Relaxed crystal structures

Cu2MnTe3 (Imm2), relaxed in r2SCAN:
{"group": "Imm2", "cell": {"a": 12.71, "b": 4.138, "c": 6.08}, "sites": [["Mn", "2a", 0, 0, 0], ["Cu", "4c", 0.3313, 0, 0.0096], ["Te", "2b", 0, 0.5, 0.2781], ["Te", "4c", 0.1727, 0, 0.7539]]}

Tl2Mn3Te6 (C2/m), relaxed in r2SCAN:
{"group": "C2/m", "cell": {"a": 7.023, "b": 12.158, "c": 8.177, "beta": 106.92}, "sites": [["Tl", "4g", 0, 0.1644, 0], ["Mn", "2c", 0, 0, 0.5], ["Mn", "4h", 0, 0.3283, 0.5], ["Te", "4i", 0.2714, 0, 0.3109], ["Te", "8j", 0.2345, 0.1655, 0.6982]]}

Cu2ZnMnTe4 (I-42m), relaxed in r2SCAN:
{"group": "I-42m", "cell": {"a": 6.009, "c": 12.043}, "sites": [["Mn", "2a", 0, 0, 0], ["Zn", "2b", 0, 0, 0.5], ["Cu", "4d", 0, 0.5, 0.25], ["Te", "8i", 0.2513, 0.2513, 0.1313]]}
